Relaxed structures from a DFT study of the reaction O-H* + Sb(OEt)3 → O-Sb(OEt)2* + EtOH (first ligand exchange) on α-cristobalite SiO2(101) with 4.9 single silanols per nm²

They can include metastable forms and reference structures, such as a clean host or a free molecule. Learned potentials proposed many of the starting structures, and made any amorphous part.

A slab (C4H25O66SbSi32), relaxed in r2SCAN+rVV10 with the first 40 atoms held:
128
Lattice="12.8567 0 0 -2.0524 12.6918 0 0 0 27.5" pbc="T T F"
H 7.08 2.814 6
H 3.353 5.987 6
H -0.375 9.16 6
H 8.755 12.333 6
H 1.73 0.184 6.474
H 10.859 3.357 6.474
H 7.132 6.53 6.474
H 3.405 9.703 6.474
O 5.86 1.102 7.332
O 2.133 4.275 7.332
O 11.262 7.448 7.332
O 7.535 10.621 7.332
Si 6.589 2.542 7.355
Si 2.862 5.715 7.355
Si -0.866 8.888 7.355
Si 8.264 12.061 7.355
Si 2.254 0.294 7.843
O 9.266 0.518 7.774
Si 11.383 3.467 7.843
O 5.539 3.691 7.774
Si 7.656 6.64 7.843
O 1.812 6.864 7.774
Si 3.929 9.813 7.843
O 10.942 10.037 7.774
O 0 2.816 7.898
O 9.129 5.989 7.898
O 5.402 9.162 7.898
O 1.675 12.335 7.898
Si 5.232 0.017 8.345
O 2.383 1.84 8.29
Si 1.505 3.19 8.345
O 11.512 5.013 8.29
Si 10.634 6.363 8.345
O 7.785 8.186 8.29
Si 6.907 9.536 8.345
O 4.058 11.358 8.29
O 7.806 2.577 8.414
O 4.078 5.75 8.414
O 0.351 8.923 8.414
O 9.48 12.096 8.414
Si 9.108 1.72 8.849
Si 5.38 4.894 8.843
Si 10.775 11.237 8.848
O 10.408 2.677 8.864
O 6.679 5.851 8.863
Si 1.65 8.064 8.857
O 2.953 9.02 8.863
O -0.775 12.188 8.867
O 5.236 0.641 9.832
O 1.551 3.815 9.834
O 10.678 7.02 9.816
O 6.902 10.174 9.831
O 5.211 4.288 10.328
O 10.518 10.658 10.332
O 8.937 1.147 10.351
O 1.468 7.484 10.355
O 9.232 5.352 11.212
Si 4.616 0.416 11.306
O 0.133 2.128 11.251
Si 0.905 3.55 11.284
Si 10.02 6.765 11.257
O 5.479 8.565 11.336
Si 6.287 9.964 11.308
O 1.818 11.678 11.352
O 3.602 1.626 11.65
O -0.128 4.747 11.621
O 8.996 7.957 11.612
O 5.306 11.19 11.684
Si 5.716 4.538 11.841
Si 11.092 10.821 11.836
Si 9.459 1.378 11.866
Si 1.963 7.675 11.889
O -0.297 10.172 11.907
O 10.914 0.732 12.107
O 7.186 3.912 12.099
O 3.433 7.046 12.105
O 9.597 2.948 12.222
O 5.847 6.106 12.172
O -1.621 12.379 12.242
Si 8.73 4.303 12.339
O 2.077 9.232 12.29
O 5.819 0.5 12.385
Si 12.469 1.069 12.366
O 2.046 3.563 12.433
O 11.181 6.756 12.383
Si 4.968 7.447 12.396
O 7.491 9.977 12.389
Si 1.193 10.585 12.384
Si -0.358 5.89 12.746
Si 3.411 2.765 12.791
O 4.671 3.784 12.813
O 0.918 6.874 12.836
Si 8.786 9.087 12.755
O 10.083 10.047 12.841
Si 5.083 12.346 12.791
O 8.404 0.661 12.858
O -0.175 1.719 13.849
O 8.938 4.965 13.821
O 5.13 7.972 13.919
O 1.098 11.172 13.874
H 9.854 4.96 14.135
H 0.704 1.603 14.228
H 6.706 2.69 14.186
O -0.73 5.183 14.171
H 6.024 8.187 14.211
O 8.439 8.372 14.178
O 3.204 2.134 14.267
H 8.759 7.472 14.299
O 4.859 11.697 14.254
H -0.317 4.333 14.352
H 1.852 11.223 14.493
H 4.01 1.807 14.711
C 6.579 2.571 15.264
O 5.69 1.449 15.48
H 5.013 4.027 15.48
H 7.571 2.358 15.687
H 6.649 4.671 15.656
C 6.004 3.82 15.885
O 2.698 11.547 15.988
Sb 4.449 12.424 16.006
H 3.309 0.277 16.446
H 0.821 11.276 16.69
C 1.621 12.007 16.822
H 5.926 3.719 16.969
C 2.014 12.114 18.279
H 4.813 0.206 18.438
H 2.417 11.168 18.644
H 1.144 12.374 18.884
